Relaxed structures from a DFT study of C on N's site in free-standing monolayer h-BN

They can include metastable forms and reference structures, such as a clean host or a free molecule. Learned potentials proposed many of the starting structures, and made any amorphous part.

A slab (B81CN80, charge +2, net moment 1 μB), relaxed in r2SCAN+rVV10:
162
Lattice="22.4948 0 0 -11.2474 19.4811 0 0 0 16" pbc="T T F"
B 5.008 0.001 7.993
B 7.503 0.001 7.982
B 10 -0.001 7.977
B 12.495 -0.001 7.98
B 14.992 0.001 7.991
B 17.488 0.001 8.009
C 0 1.443 8.019
N 5.018 1.444 7.996
N 7.507 1.443 7.983
N 10 1.443 7.978
N 12.495 1.443 7.981
N 14.988 1.443 7.992
N 17.477 1.444 8.013
N 2.534 1.451 8.01
N 19.962 1.451 8.027
B 1.312 2.201 8.014
B 3.779 2.171 8.003
B 6.264 2.167 7.989
B 8.754 2.165 7.98
B 11.248 2.166 7.979
B 13.741 2.165 7.986
B 16.231 2.167 8.001
B 18.716 2.171 8.02
B 21.183 2.201 8.023
N -1.273 3.633 8.019
N 1.273 3.633 8.011
N 3.763 3.615 8
N 6.258 3.611 7.988
N 8.753 3.609 7.98
N 11.248 3.608 7.979
N 13.743 3.609 7.985
N 16.237 3.611 7.998
N 18.732 3.615 8.014
B 0 4.337 8.011
B 5.013 4.337 7.992
B 7.506 4.333 7.983
B 10.001 4.33 7.978
B 12.495 4.33 7.98
B 14.989 4.333 7.989
B 17.482 4.337 8.003
B 2.52 4.352 8.003
B 19.975 4.352 8.013
N -2.51 5.788 8.002
N 0 5.774 8
N 2.51 5.788 7.995
N 5.006 5.778 7.987
N 7.503 5.775 7.981
N 9.999 5.773 7.977
N 12.496 5.773 7.979
N 14.993 5.775 7.985
N 17.489 5.778 7.994
B -1.255 6.5 7.996
B 1.255 6.5 7.993
B 3.759 6.505 7.988
B 6.256 6.498 7.982
B 8.751 6.495 7.978
B 11.248 6.495 7.977
B 13.744 6.495 7.98
B 16.24 6.498 7.986
B 18.736 6.505 7.993
N -3.753 7.944 7.984
N -1.251 7.94 7.986
N 1.251 7.94 7.985
N 3.754 7.944 7.982
N 6.252 7.94 7.978
N 8.75 7.937 7.976
N 11.248 7.937 7.976
N 13.746 7.937 7.977
N 16.243 7.94 7.98
B -5.002 8.663 7.98
B -2.502 8.662 7.982
B 0 8.662 7.982
B 2.502 8.662 7.981
B 5.003 8.663 7.978
B 7.501 8.66 7.976
B 9.999 8.658 7.975
B 12.496 8.658 7.976
B 14.995 8.66 7.977
N -5 10.104 7.976
N -2.5 10.104 7.977
N 0 10.102 7.977
N 2.5 10.104 7.977
N 5 10.104 7.976
N 7.499 10.101 7.975
N 9.998 10.1 7.975
N 12.497 10.1 7.975
N 14.996 10.101 7.975
B -6.249 10.822 7.975
B -3.749 10.825 7.975
B -1.25 10.824 7.975
B 1.25 10.824 7.976
B 3.75 10.825 7.975
B 6.25 10.822 7.976
B 8.748 10.82 7.976
B 11.248 10.82 7.976
B 13.748 10.82 7.975
N -6.247 12.264 7.974
N -3.748 12.266 7.973
N -1.249 12.266 7.973
N 1.25 12.266 7.974
N 3.748 12.266 7.975
N 6.247 12.264 7.977
N 8.747 12.261 7.978
N 11.248 12.261 7.978
N 13.748 12.261 7.977
B -7.496 12.982 7.977
B -4.997 12.986 7.974
B -2.499 12.987 7.973
B 0 12.988 7.973
B 2.5 12.987 7.974
B 4.997 12.986 7.977
B 7.496 12.982 7.98
B 9.997 12.979 7.982
B 12.498 12.979 7.98
N -7.494 14.423 7.981
N -4.997 14.429 7.975
N -2.499 14.43 7.973
N 0 14.43 7.973
N 2.499 14.43 7.975
N 4.997 14.429 7.98
N 7.494 14.423 7.986
N 9.996 14.421 7.989
N 12.499 14.421 7.987
B -6.246 15.147 7.98
B 6.247 15.147 7.986
B 8.743 15.138 7.993
B 11.248 15.136 7.994
B 13.753 15.138 7.988
B -3.748 15.151 7.975
B -1.249 15.151 7.973
B 1.249 15.151 7.975
B 3.748 15.151 7.979
N -8.739 16.578 7.997
N -6.246 16.592 7.984
N -3.748 16.594 7.977
N -1.249 16.594 7.974
N 1.25 16.594 7.976
N 3.748 16.594 7.983
N 6.246 16.592 7.994
N 8.74 16.578 8.005
N 11.248 16.579 8.006
B -7.495 17.309 7.993
B -4.995 17.315 7.982
B -2.498 17.316 7.976
B 0 17.317 7.975
B 2.498 17.316 7.98
B 4.996 17.314 7.991
B 7.495 17.308 8.005
B 9.989 17.287 8.013
B 12.507 17.287 8.007
N -9.987 18.726 8.014
N 9.988 18.726 8.023
N -7.496 18.758 7.999
N -4.995 18.759 7.985
N -2.497 18.759 7.977
N 0 18.759 7.977
N 2.497 18.759 7.983
N 4.995 18.759 7.997
N 7.496 18.758 8.015
B 11.248 19.409 8.02
B -8.741 19.477 8.009
B 8.741 19.477 8.023

A slab (B81CN80, charge +1), relaxed in r2SCAN+rVV10:
162
Lattice="22.4948 0 0 -11.2474 19.4811 0 0 0 16" pbc="T T F"
B 5.01 0.002 7.994
B 7.505 0 7.984
B 9.999 0 7.98
B 12.496 0 7.984
B 14.99 0 7.996
B 17.485 0.002 8.014
C 0 1.443 8.009
N 5.017 1.445 7.998
N 7.507 1.444 7.987
N 10 1.443 7.982
N 12.495 1.443 7.986
N 14.989 1.444 7.999
N 17.478 1.445 8.019
N 2.532 1.451 8.006
N 19.963 1.451 8.027
B 1.314 2.201 8.005
B 3.782 2.171 8.003
B 6.265 2.168 7.993
B 8.756 2.167 7.985
B 11.248 2.166 7.984
B 13.739 2.167 7.992
B 16.23 2.168 8.008
B 18.713 2.171 8.023
B 21.181 2.201 8.017
N -1.273 3.632 8.014
N 1.273 3.632 8.005
N 3.762 3.615 8.002
N 6.257 3.611 7.993
N 8.752 3.609 7.985
N 11.248 3.608 7.984
N 13.743 3.609 7.992
N 16.238 3.611 8.005
N 18.733 3.615 8.017
B 0 4.339 8.006
B 5.016 4.339 7.996
B 7.508 4.333 7.988
B 10 4.331 7.984
B 12.495 4.331 7.987
B 14.987 4.333 7.996
B 17.479 4.339 8.007
B 2.521 4.354 8.002
B 19.974 4.354 8.012
N -2.51 5.787 8.002
N 0 5.772 7.998
N 2.51 5.787 7.997
N 5.006 5.778 7.992
N 7.503 5.775 7.987
N 9.999 5.773 7.984
N 12.496 5.773 7.985
N 14.993 5.775 7.992
N 17.489 5.778 7.999
B -1.257 6.502 7.995
B 1.258 6.502 7.993
B 3.76 6.506 7.992
B 6.256 6.5 7.988
B 8.753 6.496 7.984
B 11.248 6.494 7.983
B 13.742 6.496 7.986
B 16.239 6.5 7.992
B 18.735 6.506 7.996
N -3.754 7.943 7.986
N -1.251 7.939 7.985
N 1.251 7.939 7.985
N 3.754 7.943 7.985
N 6.252 7.94 7.984
N 8.75 7.937 7.982
N 11.248 7.937 7.982
N 13.745 7.937 7.983
N 16.243 7.94 7.985
B -2.503 8.663 7.983
B 0 8.662 7.982
B 2.503 8.663 7.982
B 5.005 8.664 7.983
B 7.502 8.659 7.982
B 9.998 8.658 7.981
B 12.497 8.658 7.981
B 14.994 8.659 7.982
B 17.49 8.664 7.983
N -5 10.103 7.978
N -2.5 10.103 7.977
N 0 10.101 7.977
N 2.5 10.103 7.978
N 5 10.103 7.98
N 7.499 10.101 7.981
N 9.998 10.099 7.981
N 12.497 10.099 7.98
N 14.996 10.101 7.979
B -6.249 10.822 7.978
B -3.75 10.824 7.976
B -1.251 10.825 7.975
B 1.251 10.825 7.976
B 3.75 10.824 7.978
B 6.25 10.822 7.98
B 8.749 10.819 7.982
B 11.248 10.817 7.981
B 13.746 10.819 7.98
N -6.247 12.264 7.977
N -3.749 12.266 7.974
N -1.249 12.266 7.973
N 1.25 12.266 7.974
N 3.749 12.266 7.977
N 6.248 12.264 7.981
N 8.747 12.261 7.984
N 11.248 12.261 7.984
N 13.748 12.261 7.981
B -4.998 12.986 7.976
B -2.499 12.987 7.974
B 0 12.987 7.974
B 2.499 12.987 7.976
B 4.999 12.986 7.98
B 7.497 12.98 7.985
B 9.996 12.977 7.987
B 12.499 12.977 7.985
B 14.999 12.98 7.98
N -7.494 14.423 7.983
N -4.998 14.429 7.976
N -2.499 14.43 7.974
N 0 14.43 7.974
N 2.499 14.43 7.977
N 4.998 14.429 7.983
N 7.495 14.423 7.991
N 9.996 14.421 7.995
N 12.499 14.421 7.991
B -6.246 15.146 7.981
B -3.748 15.15 7.976
B 3.748 15.15 7.982
B 6.246 15.146 7.991
B 8.743 15.136 7.999
B 11.248 15.132 7.999
B 13.752 15.136 7.991
B -1.25 15.152 7.974
B 1.25 15.152 7.976
N -8.74 16.578 7.998
N -6.247 16.593 7.985
N -3.749 16.595 7.977
N -1.25 16.595 7.975
N 1.25 16.595 7.978
N 3.749 16.595 7.986
N 6.248 16.593 7.999
N 8.74 16.578 8.012
N 11.248 16.58 8.01
B -7.495 17.305 7.994
B -4.995 17.315 7.983
B -2.497 17.317 7.977
B 0 17.316 7.977
B 2.497 17.317 7.983
B 4.996 17.315 7.996
B 7.495 17.305 8.01
B 9.987 17.285 8.016
B 12.508 17.285 8.008
N -9.988 18.727 8.011
N 9.988 18.727 8.023
N -7.498 18.759 7.998
N -4.996 18.76 7.986
N -2.497 18.759 7.979
N 0 18.759 7.979
N 2.498 18.759 7.987
N 4.997 18.76 8.002
N 7.498 18.759 8.019
B 11.248 19.408 8.014
B -8.739 19.476 8.005
B 8.74 19.476 8.024

A slab (B81CN80, net moment 1 μB), relaxed in r2SCAN+rVV10:
162
Lattice="22.4948 0 0 -11.2474 19.4811 0 0 0 16" pbc="T T F"
N 9.999 5.773 7.949
B 8.751 6.495 7.949
B 11.248 6.495 7.948
N 8.75 7.937 7.94
N 11.248 7.937 7.941
B 7.501 8.659 7.943
B 9.999 8.658 7.936
B 12.497 8.658 7.945
N 5 10.104 7.949
N 7.499 10.101 7.936
N 9.998 10.099 7.933
N 12.497 10.099 7.939
B 6.249 10.822 7.94
B 8.748 10.82 7.934
B 11.248 10.819 7.936
B 13.747 10.82 7.945
N 3.748 12.266 7.944
N 6.247 12.264 7.939
N 8.747 12.261 7.938
N 11.248 12.261 7.942
N 13.749 12.262 7.947
B 0 12.988 7.949
B 2.499 12.988 7.945
B 4.998 12.986 7.943
B 7.496 12.982 7.942
B 9.997 12.98 7.946
N -2.498 14.43 7.947
N 0 14.43 7.943
N 2.499 14.43 7.944
N 4.997 14.429 7.948
B -1.249 15.152 7.944
B 1.249 15.152 7.944
B 3.748 15.151 7.95
N -1.249 16.594 7.945
N 1.249 16.594 7.947
B 0 17.316 7.948
B 5.006 0 8.001
B 7.503 0 7.971
B 9.999 0 7.955
B 12.496 0 7.961
B 14.992 0 7.985
B 17.489 0 8.012
N 2.534 1.45 8.041
N 5.018 1.444 8.009
N 7.507 1.443 7.974
N 10.001 1.443 7.957
N 12.495 1.443 7.965
N 14.988 1.443 7.995
N 17.477 1.444 8.028
B 3.776 2.17 8.028
B 6.262 2.167 7.991
B 8.754 2.166 7.963
B 11.248 2.165 7.959
B 13.741 2.166 7.981
B 16.233 2.167 8.016
B 18.719 2.17 8.047
N 3.764 3.616 8.028
N 6.258 3.611 7.989
N 8.752 3.609 7.961
N 11.248 3.608 7.958
N 13.743 3.609 7.982
N 16.237 3.611 8.02
B 2.518 4.35 8.04
B 5.011 4.336 8.004
B 7.505 4.332 7.97
B 10 4.331 7.955
B 12.495 4.331 7.966
B 14.99 4.332 7.998
B 17.485 4.336 8.035
N -2.509 5.788 8.049
N 0 5.777 8.048
N 2.51 5.788 8.027
N 5.006 5.779 7.993
N 7.503 5.775 7.962
N 12.496 5.773 7.96
N 14.993 5.775 7.99
N 17.489 5.779 8.026
B -1.253 6.5 8.04
B 1.253 6.5 8.029
B 3.758 6.504 8.002
B 6.254 6.498 7.97
B 13.744 6.495 7.969
B 16.241 6.498 8.001
B 18.737 6.504 8.03
N -3.753 7.944 8.009
N -1.25 7.941 8.018
N 1.251 7.941 8.008
N 3.753 7.944 7.983
N 6.252 7.94 7.957
N 13.746 7.937 7.958
N 16.244 7.94 7.985
B -5.002 8.663 7.988
B -2.501 8.662 8.003
B 0 8.662 8.002
B 2.501 8.662 7.986
B 5.003 8.662 7.962
B 14.995 8.659 7.965
N -4.999 10.104 7.97
N -2.499 10.104 7.98
N 0 10.104 7.979
N 2.5 10.104 7.966
N 14.997 10.101 7.954
B -6.249 10.822 7.957
B -3.749 10.824 7.968
B -1.249 10.825 7.971
B 1.25 10.825 7.965
B 3.75 10.824 7.952
N -6.246 12.264 7.952
N -3.748 12.266 7.955
N -1.249 12.267 7.955
N 1.25 12.267 7.951
B -7.496 12.982 7.953
B -4.997 12.986 7.953
B -2.499 12.988 7.952
B 12.498 12.98 7.95
N -7.493 14.423 7.962
N -4.996 14.429 7.955
N 7.494 14.423 7.954
N 9.996 14.421 7.961
N 12.5 14.421 7.965
B -6.246 15.148 7.964
B 6.246 15.148 7.958
B 8.743 15.139 7.967
B 11.248 15.138 7.973
B 13.752 15.139 7.973
B -3.747 15.151 7.952
N -8.739 16.578 7.992
N -6.245 16.592 7.977
N -3.747 16.594 7.958
N 3.747 16.594 7.96
N 6.245 16.592 7.975
N 8.739 16.578 7.987
N 11.248 16.578 7.994
B -7.494 17.311 7.993
B -4.995 17.315 7.972
B -2.497 17.316 7.953
B 2.498 17.316 7.957
B 4.996 17.315 7.975
B 7.495 17.311 7.992
B 9.989 17.29 8.003
B 12.506 17.29 8.005
N -9.986 18.726 8.026
N 9.986 18.726 8.026
N -7.494 18.757 8.009
N -4.994 18.758 7.982
N -2.497 18.758 7.957
N 0 18.759 7.952
N 2.497 18.758 7.967
N 4.994 18.758 7.992
N 7.494 18.757 8.014
B 11.248 19.417 8.037
B -8.743 19.479 8.027
B 8.743 19.478 8.032
C 0 1.443 8.058
N 19.961 1.45 8.052
B 1.306 2.197 8.055
B 21.189 2.197 8.062
N -1.273 3.634 8.067
N 1.273 3.634 8.058
N 18.732 3.616 8.053
B 0 4.335 8.06
B 19.977 4.35 8.059

A slab (B81CN80, charge +1), relaxed in HSE06:
162
Lattice="22.4557 0 0 -11.2278 19.4472 0 0 0 16" pbc="T T F"
B 5.003 0.002 7.987
B 7.492 0.001 7.991
B 9.983 0.001 7.991
B 12.473 0.001 7.987
B 14.963 0.001 7.98
B 17.452 0.002 7.974
C 0 1.441 7.976
N 2.528 1.449 7.981
N 5.009 1.443 7.984
N 7.494 1.441 7.983
N 9.983 1.441 7.979
N 12.473 1.441 7.976
N 14.962 1.441 7.974
N 17.447 1.443 7.973
N 19.928 1.449 7.973
B 1.326 2.206 7.982
B 3.781 2.17 7.985
B 6.257 2.165 7.983
B 8.741 2.164 7.978
B 11.228 2.163 7.973
B 13.714 2.164 7.972
B 16.199 2.165 7.973
B 18.675 2.17 7.976
B 21.13 2.206 7.978
N -1.272 3.625 7.988
N 1.272 3.625 7.99
N 3.756 3.609 7.989
N 6.247 3.605 7.981
N 8.738 3.603 7.971
N 11.228 3.602 7.965
N 13.718 3.603 7.967
N 16.209 3.605 7.974
N 18.7 3.609 7.982
B 0 4.335 7.995
B 2.522 4.35 7.994
B 5.01 4.333 7.986
B 7.496 4.327 7.975
B 9.984 4.324 7.965
B 12.472 4.324 7.964
B 14.96 4.327 7.971
B 17.446 4.333 7.982
B 19.934 4.35 7.991
N -2.506 5.777 8.002
N 0 5.761 8.006
N 2.506 5.777 8.003
N 4.998 5.768 7.99
N 7.49 5.765 7.974
N 9.982 5.763 7.962
N 12.474 5.763 7.962
N 14.966 5.765 7.973
N 17.458 5.768 7.989
B -1.256 6.493 8.01
B 1.256 6.493 8.01
B 3.756 6.497 8
B 6.248 6.489 7.984
B 8.738 6.485 7.968
B 11.228 6.484 7.962
B 13.718 6.485 7.969
B 16.208 6.489 7.985
B 18.7 6.497 8.001
N -3.748 7.93 8.011
N -1.249 7.924 8.022
N 1.249 7.924 8.021
N 3.748 7.93 8.007
N 6.242 7.926 7.987
N 8.735 7.924 7.969
N 11.228 7.923 7.963
N 13.721 7.924 7.972
N 16.214 7.926 7.992
B -2.499 8.649 8.022
B 0 8.648 8.027
B 2.5 8.649 8.018
B 4.997 8.649 8
B 7.489 8.645 7.979
B 9.982 8.642 7.966
B 12.474 8.642 7.969
B 14.966 8.645 7.985
B 17.459 8.649 8.006
N -4.992 10.086 8.013
N -2.496 10.085 8.031
N 0 10.083 8.035
N 2.496 10.085 8.024
N 4.992 10.086 8.004
N 7.486 10.083 7.981
N 9.981 10.082 7.969
N 12.475 10.082 7.972
N 14.97 10.083 7.99
B -6.239 10.803 8.004
B -3.744 10.806 8.025
B -1.249 10.806 8.036
B 1.249 10.806 8.032
B 3.744 10.806 8.015
B 6.239 10.803 7.993
B 8.734 10.8 7.975
B 11.228 10.798 7.97
B 13.722 10.8 7.982
N -6.237 12.242 8.007
N -3.742 12.245 8.028
N -1.247 12.244 8.038
N 1.248 12.244 8.034
N 3.742 12.245 8.016
N 6.237 12.242 7.993
N 8.732 12.24 7.976
N 11.228 12.239 7.972
N 13.724 12.24 7.985
B -4.99 12.963 8.017
B -2.495 12.965 8.033
B 0 12.965 8.035
B 2.495 12.965 8.024
B 4.99 12.963 8.003
B 7.483 12.956 7.983
B 9.979 12.953 7.973
B 12.477 12.953 7.977
B 14.972 12.956 7.995
N -7.482 14.398 7.994
N -4.989 14.404 8.015
N -2.495 14.405 8.029
N 0 14.405 8.03
N 2.495 14.405 8.019
N 4.989 14.404 8
N 7.482 14.398 7.981
N 9.979 14.395 7.972
N 12.477 14.395 7.977
B -6.235 15.119 8.002
B -3.741 15.124 8.019
B -1.247 15.125 8.026
B 1.247 15.125 8.021
B 3.741 15.124 8.006
B 6.235 15.119 7.987
B 8.727 15.107 7.974
B 11.228 15.102 7.972
B 13.729 15.107 7.984
N -8.725 16.549 7.981
N 8.725 16.549 7.971
N -6.237 16.564 7.997
N -3.743 16.566 8.011
N -1.248 16.566 8.016
N 1.248 16.566 8.011
N 3.743 16.566 7.998
N 6.237 16.564 7.982
N 11.228 16.55 7.97
B 9.969 17.249 7.969
B 12.486 17.249 7.974
B -7.481 17.274 7.987
B -4.986 17.284 8.001
B -2.493 17.286 8.009
B 0 17.286 8.008
B 2.493 17.286 7.999
B 4.986 17.284 7.986
B 7.481 17.274 7.974
N -9.971 18.694 7.973
N -7.486 18.727 7.984
N -4.988 18.727 7.993
N -2.493 18.727 7.997
N 0 18.727 7.995
N 2.494 18.727 7.989
N 4.988 18.727 7.979
N 7.486 18.727 7.972
N 9.972 18.694 7.968
B -8.721 19.44 7.979
B 8.721 19.44 7.97
B 11.228 19.357 7.97

A slab (B81CN80, net moment 1 μB), relaxed in HSE06:
162
Lattice="22.4557 0 0 -11.2278 19.4472 0 0 0 16" pbc="T T F"
C 0 1.44 7.921
N 19.926 1.447 7.942
B 1.307 2.195 7.93
B 21.149 2.195 7.924
N -1.271 3.628 7.925
N 1.271 3.628 7.932
N 18.699 3.61 7.947
B 0 4.327 7.933
B 19.942 4.342 7.94
B 4.997 0 8
B 7.49 0 8.021
B 9.982 0 8.03
B 12.474 0 8.026
B 14.966 0 8.012
B 17.459 0 7.991
N 2.53 1.447 7.951
N 5.009 1.441 7.987
N 7.494 1.44 8.011
N 9.983 1.44 8.02
N 12.473 1.44 8.015
N 14.962 1.44 7.997
N 17.447 1.441 7.972
B 3.77 2.167 7.967
B 6.251 2.163 7.998
B 8.738 2.162 8.015
B 11.228 2.161 8.016
B 13.717 2.162 8.003
B 16.205 2.163 7.98
B 18.686 2.167 7.952
N 3.757 3.61 7.966
N 6.247 3.604 7.997
N 8.737 3.602 8.015
N 11.228 3.602 8.015
N 13.719 3.602 7.999
N 16.209 3.604 7.975
B 2.514 4.342 7.955
B 5.002 4.328 7.987
B 7.492 4.324 8.011
B 9.982 4.323 8.019
B 12.473 4.323 8.011
B 14.964 4.324 7.99
B 17.454 4.328 7.964
N -2.505 5.778 7.955
N 0 5.767 7.952
N 2.505 5.778 7.972
N 4.997 5.769 8
N 7.489 5.765 8.022
N 9.982 5.763 8.029
N 12.474 5.763 8.019
N 14.966 5.765 7.998
N 17.458 5.769 7.973
B -1.251 6.489 7.964
B 1.251 6.489 7.973
B 3.751 6.493 7.997
B 6.243 6.487 8.021
B 8.736 6.484 8.034
B 11.228 6.483 8.032
B 13.72 6.484 8.016
B 16.212 6.487 7.994
B 18.704 6.493 7.973
N -3.747 7.931 7.995
N -1.248 7.928 7.989
N 1.248 7.928 7.998
N 3.747 7.931 8.019
N 6.241 7.926 8.039
N 11.228 7.923 8.047
N 13.722 7.924 8.032
N 16.215 7.926 8.012
B -4.994 8.648 8.014
B -2.497 8.647 8.003
B 0 8.647 8.006
B 2.497 8.647 8.02
B 4.994 8.648 8.04
B 12.475 8.643 8.048
B 14.968 8.644 8.031
N -4.991 10.086 8.035
N -2.495 10.086 8.028
N 0 10.086 8.031
N 2.495 10.086 8.043
N 14.97 10.084 8.048
B -6.238 10.804 8.048
B -3.743 10.805 8.039
B -1.248 10.806 8.038
B 1.248 10.806 8.046
B 11.228 15.112 8.049
B 13.728 15.113 8.049
N -8.724 16.55 8.028
N 8.724 16.55 8.03
N 11.228 16.55 8.023
N -6.234 16.563 8.037
N -3.74 16.565 8.048
N 3.74 16.565 8.05
N 6.234 16.563 8.04
B -7.481 17.281 8.02
B -4.987 17.285 8.035
B -2.493 17.286 8.045
B 0 17.286 8.049
B 2.493 17.286 8.045
B 4.987 17.285 8.034
B 7.482 17.281 8.021
B 9.972 17.26 8.009
B 12.484 17.26 8.009
N -9.969 18.693 7.976
N -7.481 18.724 7.997
N -4.986 18.725 8.019
N -2.493 18.726 8.033
N 0 18.726 8.036
N 2.493 18.726 8.028
N 4.986 18.725 8.012
N 7.481 18.724 7.992
N 9.969 18.693 7.974
B -8.728 19.444 7.972
B 8.728 19.444 7.967
B 11.228 19.379 7.954
N 8.734 7.924 8.05
B 7.487 8.644 8.054
B 9.981 8.643 8.057
N 4.991 10.086 8.059
N 7.486 10.084 8.07
N 9.98 10.082 8.071
N 12.475 10.082 8.063
B 3.743 10.805 8.059
B 6.238 10.804 8.07
B 8.733 10.802 8.075
B 11.228 10.801 8.071
B 13.723 10.802 8.061
N -6.236 12.243 8.059
N -3.742 12.245 8.054
N -1.247 12.245 8.055
N 1.247 12.245 8.062
N 3.742 12.245 8.07
N 6.236 12.243 8.078
N 8.731 12.24 8.079
N 11.228 12.24 8.075
N 13.724 12.24 8.067
B -7.483 12.96 8.063
B -4.989 12.964 8.058
B -2.494 12.965 8.058
B 0 12.965 8.062
B 2.494 12.965 8.068
B 4.989 12.964 8.074
B 7.483 12.96 8.077
B 9.98 12.958 8.074
B 12.476 12.958 8.069
N -7.48 14.398 8.057
N -4.988 14.404 8.058
N -2.494 14.405 8.062
N 0 14.405 8.066
N 2.494 14.405 8.069
N 4.988 14.404 8.069
N 7.481 14.398 8.067
N 9.978 14.396 8.063
N 12.478 14.396 8.059
B -6.235 15.122 8.052
B -3.741 15.125 8.057
B -1.247 15.125 8.062
B 1.247 15.125 8.064
B 3.741 15.125 8.064
B 6.235 15.122 8.06
B 8.728 15.113 8.055
N -1.247 16.565 8.055
N 1.247 16.565 8.055

A slab (B81CN80, charge -1), relaxed in r2SCAN+rVV10:
162
Lattice="22.4948 0 0 -11.2474 19.4811 0 0 0 16" pbc="T T F"
B 2.498 0.001 8.001
B 9.999 -0.001 7.97
B 12.496 -0.001 7.968
B 19.998 0.001 7.995
C 0 1.443 8.033
N 2.536 1.443 8.004
N 5.018 1.44 7.983
N 7.508 1.441 7.975
N 10.001 1.441 7.971
N 12.495 1.441 7.969
N 14.988 1.441 7.968
N 17.477 1.44 7.976
N 19.959 1.443 7.998
B 1.264 2.173 8.016
B 3.759 2.161 7.992
B 6.255 2.163 7.978
B 8.751 2.163 7.973
B 11.248 2.164 7.97
B 13.745 2.163 7.969
B 16.241 2.163 7.972
B 18.736 2.161 7.985
B 21.231 2.173 8.013
N -1.268 3.639 7.999
N 1.268 3.639 8.001
N 3.761 3.614 7.987
N 6.256 3.609 7.978
N 8.752 3.607 7.974
N 11.248 3.607 7.972
N 13.744 3.607 7.97
N 16.239 3.609 7.972
N 18.734 3.614 7.982
B -2.501 4.34 7.986
B 0 4.327 7.996
B 2.501 4.339 7.99
B 4.999 4.329 7.981
B 7.499 4.328 7.976
B 9.998 4.329 7.974
B 12.497 4.329 7.972
B 14.996 4.328 7.971
B 17.496 4.329 7.975
N -2.507 5.79 7.978
N 0 5.786 7.984
N 2.507 5.79 7.981
N 5.004 5.778 7.978
N 7.501 5.774 7.976
N 9.999 5.772 7.976
N 12.496 5.772 7.974
N 14.994 5.774 7.972
N 17.491 5.778 7.973
B -3.75 6.5 7.974
B -1.249 6.497 7.978
B 1.249 6.497 7.979
B 3.751 6.5 7.977
B 6.248 6.494 7.976
B 8.748 6.493 7.976
B 11.248 6.493 7.975
B 13.747 6.494 7.974
B 16.247 6.494 7.973
N -3.752 7.946 7.972
N -1.25 7.947 7.973
N 1.251 7.947 7.973
N 3.752 7.946 7.974
N 6.25 7.94 7.975
N 8.749 7.937 7.977
N 11.248 7.937 7.977
N 13.746 7.937 7.975
N 16.245 7.94 7.973
B -4.999 8.661 7.972
B -2.499 8.661 7.971
B 0 8.662 7.972
B 2.499 8.661 7.972
B 4.999 8.661 7.974
B 7.498 8.659 7.976
B 9.998 8.658 7.977
B 12.498 8.658 7.977
B 14.997 8.659 7.975
N -4.999 10.104 7.973
N -2.499 10.107 7.971
N 0 10.108 7.97
N 2.5 10.107 7.971
N 4.999 10.104 7.973
N 7.498 10.101 7.976
N 9.998 10.1 7.978
N 12.497 10.1 7.978
N 14.997 10.101 7.976
B -6.248 10.823 7.975
B -3.748 10.824 7.972
B -1.249 10.825 7.97
B 1.25 10.825 7.97
B 3.749 10.824 7.971
B 6.248 10.823 7.974
B 8.748 10.823 7.977
B 11.248 10.823 7.979
B 13.748 10.823 7.978
N -6.246 12.264 7.976
N -3.747 12.267 7.972
N -1.249 12.268 7.97
N 1.249 12.268 7.969
N 3.748 12.267 7.97
N 6.246 12.264 7.973
N 8.746 12.263 7.977
N 11.248 12.262 7.98
N 13.749 12.263 7.979
B -7.496 12.986 7.978
B -4.997 12.987 7.974
B -2.498 12.988 7.971
B 0 12.988 7.969
B 2.499 12.988 7.969
B 4.997 12.987 7.971
B 7.496 12.986 7.975
B 9.997 12.987 7.979
B 12.498 12.987 7.98
N -7.492 14.423 7.979
N -4.994 14.428 7.975
N -2.497 14.43 7.971
N 0 14.43 7.969
N 2.497 14.43 7.968
N 4.994 14.428 7.97
N 7.492 14.423 7.975
N 9.995 14.423 7.981
N 12.5 14.423 7.983
B -8.743 15.148 7.983
B 8.744 15.148 7.979
B -6.245 15.151 7.978
B -3.747 15.151 7.973
B -1.249 15.152 7.97
B 1.249 15.152 7.968
B 3.747 15.151 7.969
B 6.246 15.151 7.972
B 11.248 15.152 7.984
N -8.736 16.58 7.987
N -6.24 16.589 7.979
N -3.743 16.592 7.973
N -1.248 16.593 7.97
N 1.248 16.593 7.967
N 3.744 16.592 7.968
N 6.24 16.589 7.973
N 8.736 16.58 7.982
N 11.248 16.581 7.99
B -9.989 17.31 7.994
B -7.494 17.315 7.985
B -4.996 17.315 7.977
B -2.498 17.315 7.971
B 0 17.315 7.968
B 2.498 17.315 7.967
B 4.996 17.315 7.97
B 7.495 17.315 7.979
B 9.99 17.31 7.991
N -9.979 18.728 8.005
N 9.98 18.728 8.002
N -7.486 18.752 7.99
N -4.989 18.755 7.977
N -2.495 18.757 7.972
N 0 18.757 7.968
N 2.495 18.757 7.967
N 4.99 18.755 7.97
N 7.486 18.752 7.982
B -6.245 19.478 7.983
B -3.746 19.479 7.974
B 3.747 19.479 7.968
B 6.246 19.478 7.976
B 11.247 19.464 8.016
